Relaxed structures from a DFT study of an O vacancy near the interface of amorphous HfO2 on amorphous InGaZn4O7

They can include metastable forms and reference structures, such as a clean host or a free molecule. Learned potentials proposed many of the starting structures, and made any amorphous part.

A periodic cell (Ga22Hf80In22O313Zn88, charge +2), relaxed in HSE06:
525
Lattice="11 11 0 -11 11 0 0 0 26.5684" pbc="T T T"
O -6.645 8.661 0.074
O -0.066 7.162 0.547
O 2.93 6.532 0.567
O 2.926 17.524 0.596
O -0.075 18.2 0.55
In 1.45 2.591 0.845
O 6.721 9.115 0.826
In 1.315 13.7 0.759
O -4.298 9.004 0.932
O -1.377 9.552 0.878
O -1.318 20.567 0.908
O 1.776 10.047 0.968
Zn -0.025 10.933 0.966
Zn -3.714 7.154 1.117
Zn -3.678 18.187 1.1
Zn 0.125 21.862 1.082
Zn 2.803 8.46 1.186
O -4.865 5.587 1.338
Zn 5.888 12.806 1.291
O -4.867 16.637 1.293
O 1.306 4.558 1.436
Zn -8.164 8.428 1.391
O -9.147 10.041 1.397
Zn -5.166 12.868 1.432
O 1.254 15.618 1.415
O -5.867 11.036 1.509
Zn 3.236 11.29 1.483
In -3.106 10.562 1.59
In 8.002 10.565 1.61
Zn 4.346 6.022 1.835
Zn 4.384 17.105 1.936
O -0.238 12.69 1.966
O -0.171 1.649 2.05
Zn -0.956 7.961 2.126
Zn -7.713 11.141 2.146
O 5.034 11.166 2.192
O -3.288 12.514 2.222
Zn -0.854 18.96 2.199
O 2.558 12.929 2.272
Zn -5.523 9.2 2.521
Zn 5.568 9.242 2.45
O -8.418 12.954 2.5
O 4.171 7.995 2.643
O 7.783 12.38 2.605
O 5.488 14.171 2.604
O -5.667 14.341 2.571
O -2.176 15.224 2.603
O -2.109 4.146 2.716
Zn -4.091 4.424 2.709
Ga -1.817 13.451 2.732
Zn -4.141 15.464 2.705
O -2.636 7.265 2.808
O -2.604 18.286 2.767
Ga -1.71 2.393 2.864
O -6.838 7.861 2.851
Zn 1.463 5.269 3.188
Zn 1.467 16.239 3.18
O 7.078 9.918 3.535
O 3.47 5.544 3.555
O 0.074 6.559 3.633
O -3.992 10.002 3.577
Zn 0.945 12.875 3.619
In 3.711 14.209 3.575
O 3.465 16.435 3.559
O 0.088 17.546 3.647
Zn 0.984 1.952 3.761
O -0.776 9.269 3.785
In -7.278 14.294 3.76
Zn 6.056 11.616 3.942
O -0.728 20.207 3.928
O -7.057 10.634 3.997
In -1.97 5.748 4.141
In -1.966 16.722 4.106
Ga 3.837 7.24 4.296
O 1.717 14.559 4.302
Zn -5.262 11.257 4.405
O 1.738 3.683 4.479
Zn 8.232 8.703 4.464
Zn -2.803 8.758 4.471
O -1.302 12.976 4.457
O -0.978 1.943 4.572
O -3.909 4.881 4.643
Ga 0.41 8.116 4.561
O -3.916 15.881 4.646
Ga 3.585 18.049 4.594
O 2.174 19.38 4.595
Zn 10.175 10.98 4.747
Zn -0.893 11.057 4.709
O 2.269 8.122 4.779
Ga 0.394 18.969 4.781
O 1.025 11.475 4.931
O 4.959 13.031 4.939
O -9.721 11.36 5.111
O -6.009 13.129 5.055
Ga -8.278 10.058 5.174
O 5.137 7.427 5.537
Zn -4.632 14.379 5.528
Zn 6.273 14.371 5.47
O -2.714 7.234 5.687
O -5.963 7.413 5.662
O -2.7 18.191 5.666
Zn 1.064 15.627 5.849
O -0.939 15.961 5.837
O -0.981 5.011 5.917
Zn 0.997 4.733 5.996
Zn -4.507 6.169 6.04
O -2.147 10.402 6.058
O 8.891 10.429 6.087
Zn -1.436 14.069 6.074
Zn -4.461 17.146 6.106
Zn -1.465 3.094 6.157
O 6.005 10.829 6.206
O 2.379 17.072 6.185
O 0.2 8.136 6.415
O -5.034 10.847 6.385
Ga 1.197 12.246 6.55
Zn 4.615 12.155 6.64
O 0.089 18.945 6.586
Ga 1.18 1.362 6.689
Ga 2.119 8.007 6.656
Zn 5.421 8.995 6.664
O 7.729 13.416 6.712
Zn -5.707 8.958 6.824
Zn -6.338 12.323 6.783
O -3.26 13.42 6.786
O 2.123 6.126 6.889
O -7.728 9.516 6.888
Ga -3.351 11.493 6.922
Ga 7.621 11.491 6.888
O 0.512 13.939 6.878
O 5.374 15.537 6.879
O 0.468 3.02 6.978
O -5.667 15.568 6.963
In -1.581 6.585 7.346
O 3.452 9.106 7.254
Zn -0.859 9.594 7.343
O 2.842 11.909 7.344
In -1.509 17.546 7.304
Zn -0.846 20.576 7.348
O -8.149 12.135 7.431
Zn 3.692 16.296 7.438
Zn 1.986 18.654 7.543
O 0.101 0.299 7.728
Zn 3.714 5.267 7.701
O 0.12 11.253 7.702
O -3.311 5.478 8.031
O -3.331 16.493 7.982
O 6.335 8.281 8.317
O -4.737 8.284 8.405
O 5.199 12.98 8.398
In -4.376 14.623 8.441
In 6.56 14.62 8.396
Ga 2.671 10.34 8.506
Ga -8.326 10.441 8.497
O -5.736 12.998 8.527
Zn 0.667 14.869 8.643
O -1.595 8.356 8.704
O -3.308 11.183 8.723
O 7.631 11.228 8.703
O -0.279 16.568 8.71
O -1.645 19.391 8.72
Zn 0.705 3.854 8.793
O -0.141 5.689 8.762
O 1.391 8.943 8.834
O 3.473 17.854 8.755
O 2.63 15.102 8.871
O 1.461 20.083 8.867
Zn 1.534 6.917 8.988
O 2.65 4.108 9.057
Zn 3.32 13.29 9.148
O 3.487 6.763 9.201
Zn -7.642 13.3 9.25
Zn 4.631 8.339 9.385
Ga 0.262 11.942 9.393
Ga 0.257 0.911 9.467
In -4.277 6.449 9.59
O -6.795 10.219 9.627
Zn -5.216 11.473 9.606
Zn 5.72 11.539 9.576
In -4.199 17.439 9.605
Zn -6.445 8.274 9.67
O 4.196 10.228 9.667
O -0.296 2.589 9.841
In -3.291 9.294 9.8
In 7.656 9.334 9.784
O 2.043 11.692 9.807
O -8.942 11.768 9.846
O -0.264 13.607 9.798
O 5.357 15.897 10.033
O -5.505 15.819 10.093
In -0.135 19.925 10.235
In -0.051 9.048 10.399
O 10.086 10.881 10.374
O -0.904 10.957 10.392
Zn -2.659 12.296 10.404
Zn 8.246 12.311 10.431
O -3.55 14.051 10.404
O 7.348 14.085 10.375
In 3.304 16.509 10.395
Ga -0.682 16.886 10.445
Ga -0.736 5.928 10.51
In 3.54 5.305 10.704
O 6.066 7.952 10.828
O -2.554 6.09 10.857
O 0.657 7.111 10.877
O -4.726 8.011 10.922
O -2.524 17.084 10.872
O 4.05 13.09 11.009
O -4.016 10.964 11.102
O 6.879 10.976 11.075
O -6.882 13.071 11.08
O 0.485 18.151 11.061
Zn -5.298 14.198 11.426
Zn 5.548 14.339 11.353
O -7.24 7.315 11.542
O -1.953 8.847 11.473
In 3.352 10.966 11.545
O -2.086 19.871 11.463
Zn -2.576 4.222 11.6
In -7.649 10.981 11.55
Zn -2.515 15.231 11.623
O -0.552 4.558 11.715
O -0.505 15.537 11.706
Zn -0.228 2.609 11.803
Zn -0.216 13.594 11.761
O 1.597 9.741 11.886
O -9.406 9.886 11.969
O 2.431 15.694 12.123
Zn 2.031 19.017 12.074
O 2.315 4.538 12.191
O 3.771 6.824 12.235
Zn 2.13 7.911 12.177
Zn -1.632 10.629 12.287
Zn 9.442 10.601 12.251
O -1.893 12.601 12.338
O 9.081 12.586 12.292
Zn 2.753 13.685 12.378
Zn -2.747 7.391 12.505
Zn -8.214 13.614 12.478
Zn -2.639 18.367 12.527
Ga 5.224 7.928 12.557
Ga -5.821 8.005 12.569
O 4.725 9.695 12.594
O -6.224 9.806 12.604
Zn 6.386 10.766 12.944
O 1.024 1.84 13.012
Zn -4.571 10.817 12.96
O 1.052 12.806 12.956
Zn 0.609 5.372 13.116
Zn 0.568 16.479 13.081
O -5.835 15.001 13.166
O 5.147 14.974 13.184
O -4.483 7.01 13.405
O 6.605 7.043 13.414
O 3.769 11.91 13.438
O -2.823 4.075 13.52
O -7.266 11.969 13.483
O -2.796 15.103 13.545
Zn 3.519 5.081 13.728
O 1.362 7.099 13.736
Zn 1.04 10.849 13.697
Zn -9.949 10.866 13.714
O 1.487 18.138 13.703
O -1.484 6.654 13.838
O -4.433 12.642 13.791
O 6.552 12.592 13.805
Zn 3.479 15.953 13.79
O -1.379 17.643 13.848
Zn -4.508 5.074 13.943
O -0.795 9.964 13.901
Ga 8.274 13.249 13.869
Ga -2.695 13.28 13.903
Zn -4.486 16.101 13.94
O -0.787 20.956 13.892
Zn -0.283 8.088 14.333
O -3.78 9.584 14.278
O 7.192 9.602 14.312
Zn -0.205 19.113 14.317
O 2.934 14.121 14.4
O 2.978 3.191 14.48
O -0.075 4.24 14.635
O -6.48 8.162 14.624
Zn 4.1 10.23 14.607
Zn -6.921 10.276 14.595
O -0.055 15.254 14.62
Hf -6.168 13.247 14.717
Hf 4.816 13.197 14.695
O 4.548 8.195 14.766
O 2.195 9.707 14.841
O -8.796 9.734 14.91
Hf 1.143 2.678 15.017
Hf 1.102 13.647 14.996
O -1.649 12.544 15.223
O 9.316 12.512 15.19
Hf -1.748 5.24 15.29
Hf -1.718 16.243 15.315
Hf 2.581 7.715 15.381
Hf -2.225 10.295 15.433
Hf 8.781 10.295 15.42
Hf 2.602 18.703 15.388
O 3.076 5.761 15.495
Hf -4.465 7.84 15.511
Hf 6.542 7.854 15.532
O 3.068 16.731 15.504
O -3.753 5.878 15.582
O 0.976 11.809 15.597
O -10.021 11.853 15.639
O -3.727 16.893 15.593
O -6.22 11.691 16.026
O 4.781 11.659 16.025
O 0.649 7.932 16.129
O -2.519 8.324 16.122
O 5.053 14.749 16.056
O -5.889 14.787 16.065
O 0.669 18.874 16.114
O -2.493 19.326 16.125
O -2.835 3.741 16.192
O -2.814 14.754 16.218
O 7.574 11.434 16.596
O -3.448 11.462 16.558
O -0.737 9.958 16.705
O -0.693 20.949 16.66
O 1.813 3.31 16.841
O 1.817 14.264 16.803
Hf 1.324 10.227 16.865
Hf -9.646 10.252 16.881
O -5.599 6.584 16.996
O 5.409 6.567 17.021
O -5.129 9.112 16.979
O 5.917 9.095 17.046
O -1.216 5.988 17.051
O 2.924 8.754 17.134
O -1.203 16.988 17.09
Hf 3.362 4.638 17.172
O -8.053 8.742 17.151
Hf -2.265 13.082 17.245
Hf 8.746 13.079 17.209
Hf 3.354 15.604 17.19
Hf -4.407 4.715 17.353
Hf -4.404 15.732 17.361
Hf -0.848 7.953 17.503
Hf -0.829 18.973 17.483
Hf -5.153 11.072 17.668
Hf 5.853 11.062 17.68
O -0.771 3.482 18.058
O 1.928 11.647 18.096
O -9.051 11.676 18.115
O -0.749 14.487 18.066
Hf -6.498 7.929 18.171
Hf 4.485 7.938 18.156
O -0.86 1.002 18.307
O -0.854 12.013 18.315
O -3.748 13.902 18.342
O 7.254 13.856 18.319
O 2.968 6.244 18.361
O 2.996 17.233 18.381
Hf 0.896 2.278 18.514
Hf 0.902 13.26 18.52
O -6.114 15.29 18.51
O 4.898 15.28 18.512
O 0.487 9.237 18.644
O 0.494 20.253 18.627
O -3.314 5.815 18.709
O -3.298 16.875 18.757
O -2.203 8.661 18.933
O -2.178 19.656 18.938
O -6.274 9.892 18.968
O 4.683 9.897 18.963
O -3.528 11.319 19.021
O 7.452 11.266 19.062
O 2.303 3.813 19.205
Hf -1.44 5.098 19.157
O 0.158 6.647 19.176
O -5.92 12.51 19.204
O 5.093 12.504 19.219
O 2.327 14.803 19.171
Hf -1.402 16.107 19.166
O 0.206 17.681 19.217
Hf -1.694 10.619 19.593
Hf 9.308 10.621 19.597
O -5.373 7.433 19.844
O 5.601 7.407 19.81
Hf 1.788 5.68 20.071
Hf -6.83 14.247 20.085
Hf 4.187 14.244 20.102
Hf 1.816 16.664 20.086
Hf -3.339 18.602 20.2
Hf -3.337 7.687 20.284
Hf -3.803 13.03 20.328
Hf 7.196 13.021 20.304
O -2.372 3.636 20.407
O -2.349 14.653 20.392
Hf 1.113 19.855 20.433
O 0.614 2.001 20.514
Hf 1.113 8.896 20.454
O 0.631 12.988 20.521
Hf -6.627 11.008 20.561
Hf 4.377 11.001 20.572
O 2.677 7.561 20.688
O -8.583 10.35 20.674
O 2.418 10.379 20.708
O -0.055 15.646 20.748
O 2.695 18.543 20.712
O -0.09 4.654 20.759
O -2.057 6.381 20.932
O -2.038 12.153 20.857
O 8.954 12.15 20.867
O -2.016 17.383 20.939
O -0.163 10.383 21.038
O -0.138 21.371 21.036
O -5.125 14.447 21.103
O 5.898 14.447 21.115
O 3.501 4.954 21.221
O -7.66 12.699 21.196
O 3.369 12.702 21.208
O -2.673 9.538 21.283
O 8.361 9.546 21.298
O 3.48 15.895 21.255
O -4.839 11.554 21.439
O 6.164 11.554 21.452
Hf -0.984 13.758 21.55
Hf -0.985 2.76 21.567
Hf -6.309 7.419 21.691
Hf 4.697 7.379 21.654
O 4.786 9.43 21.839
O -6.238 9.466 21.862
Hf -9.422 11.797 21.891
Hf 1.613 11.823 21.948
O -0.06 7.953 22.016
O -0.022 18.956 22.033
O 6.752 7.934 22.085
O -4.27 7.976 22.159
O 1.357 5.895 22.324
O 1.373 16.874 22.353
Hf -0.826 5.897 22.458
Hf -0.802 16.909 22.469
Hf 6.712 9.997 22.576
O -5.308 5.919 22.666
O 5.729 5.902 22.651
Hf -4.348 10.034 22.667
O 7.796 13.545 22.736
O -3.195 13.564 22.675
O 1.609 3.12 22.877
Hf -1.044 9.908 22.889
O 1.653 14.013 22.861
Hf -1.054 20.902 22.879
O -0.211 1.141 22.973
O -0.182 12.133 22.999
Hf -4.528 15.068 22.978
Hf 6.489 15.112 22.98
Hf 2.819 4.563 23.114
O -9.546 9.741 23.053
O 1.387 9.732 23.053
O -0.76 3.948 23.224
O -0.716 14.947 23.211
Hf 2.809 15.518 23.154
O 3.568 7.403 23.343
O -7.414 7.48 23.384
Hf 1.521 7.689 23.423
Hf 1.551 18.688 23.444
O -2.761 5.52 23.455
O -2.702 10.92 23.544
O -2.724 16.494 23.466
O 8.273 10.877 23.62
O -6.454 14.486 23.608
O 4.575 14.5 23.623
O -2.121 19.266 23.744
O -2.137 8.313 23.794
O -8.638 11.957 23.816
O 2.539 11.797 23.851
Hf -3.891 7.129 24.116
Hf -3.862 18.09 24.05
O -5.31 11.676 24.259
O 5.696 11.667 24.307
O 6.143 8.962 24.395
Hf 0.44 2.474 24.524
O -0.055 6.762 24.479
O -4.901 8.961 24.479
Hf 0.397 13.516 24.502
O -0.052 17.753 24.494
Hf -3.3 12.513 24.629
Hf 7.71 12.56 24.603
O 2.428 5.703 24.778
O 2.438 16.741 24.767
O -0.302 20.784 24.834
Zn -1.928 4.184 24.911
O -0.276 9.798 24.874
Hf -6.974 12.895 24.872
Hf 4.035 12.931 24.882
Zn -1.936 15.18 24.911
O -3.894 14.59 24.965
O 7.112 14.611 24.988
Hf -9.209 10.442 25.061
Hf 1.766 10.418 25.138
O -1.526 2.121 25.168
O 5.611 6.168 25.228
O -1.539 13.168 25.156
O -5.399 6.185 25.267
O 2.094 8.398 25.253
O 2.057 19.412 25.292
Hf -7.102 7.201 25.433
Hf 3.9 7.151 25.374
O 2.31 14.015 25.425
O 2.318 2.98 25.526
Hf -1.163 19.153 25.643
O -0.078 4.156 25.742
Hf -1.174 8.153 25.657
O -7.368 11.063 25.788
O -0.062 15.177 25.757
O -2.83 7.059 25.931
Hf 5.62 10.181 25.896
O -2.854 18.111 25.907
O 3.733 11.182 26.041
O 0.772 12.021 26.021
O 0.792 0.954 26.079
Hf -5.463 10.224 26.051
Hf 1.049 5.694 26.341
O -3.731 11.385 26.285
Zn -5.12 15.443 26.261
Zn 5.86 15.474 26.276
Hf 1.066 16.766 26.336
O -5.988 13.682 26.403
O 4.95 13.755 26.432
O 4.38 8.698 26.504
O 7.083 11.615 26.502
